Relaxed surfaces of SrY2C8Al8 (P2/m)

Miller indices refer to the conventional cell with roughly a = 5.9 Å, b = 3.4 Å, c = 12.8 Å, beta = 90.2°. A slab's termination, or an adsorbate's site, needn't be the most stable one. Unless it was free, the lattice is the bulk crystal's, which may come from another functional.

A (001) slab (16 Al, 16 C, 2 Sr and 4 Y atoms), relaxed in r2SCAN:
38
Lattice="5.9102 0 0 0 6.865 0 0 0 28.4771" pbc="T T F"
Sr 5.908 0 8.057
Al 3.981 3.432 9.725
C 4.952 1.686 9.839
C 4.952 5.179 9.839
C 1.878 0 9.889
C 2.052 3.432 9.953
Al 3.836 0 10.128
Al 1.04 1.802 10.115
Al 1.04 5.063 10.115
Al 1.914 0 11.934
Al 4.908 1.763 11.891
Al 2.071 3.432 11.936
Al 4.908 5.102 11.891
C 3.923 0 12.534
C 0.982 1.731 12.605
C 0.982 5.134 12.605
C 3.969 3.432 12.736
Y 5.891 0 14.238
Y 2.955 1.716 14.239
Y 0.019 3.432 14.24
Y 2.955 5.149 14.239
C 1.941 0 15.741
C 4.928 1.702 15.872
C 1.987 3.432 15.943
C 4.928 5.163 15.872
Al 3.839 0 16.541
Al 3.996 3.432 16.544
Al 1.002 1.67 16.586
Al 1.002 5.195 16.586
Al 2.074 3.432 18.349
Al 4.871 1.63 18.362
Al 4.871 5.235 18.362
C 3.859 0 18.524
C 0.958 1.746 18.638
C 4.032 3.432 18.588
C 0.958 5.119 18.638
Al 1.929 0 18.752
Sr 0.002 3.432 20.42

A (001) slab (8 Al, 8 C, 1 Sr and 2 Y atoms), relaxed in r2SCAN with the first 6 atoms held:
19
Lattice="3.4325 0 0 0 5.9102 0 0 0 26.3704" pbc="T T F"
Al 0 2.015 11.944
Al 1.716 4.876 11.88
C 1.716 0.979 12.581
C 0 3.949 12.662
Y 0 0 14.239
Y 1.716 2.955 14.239
Sr 0 0.241 7.921
C 1.716 4.96 9.758
C 0 1.918 9.911
Al 0 3.866 9.957
Al 1.716 1.029 10.304
C 0 1.971 15.717
C 1.716 4.928 15.714
Al 1.716 0.983 16.564
Al 0 3.942 16.563
C 1.716 0.987 18.556
C 0 3.943 18.556
Al 0 1.967 18.718
Al 1.716 4.921 18.716
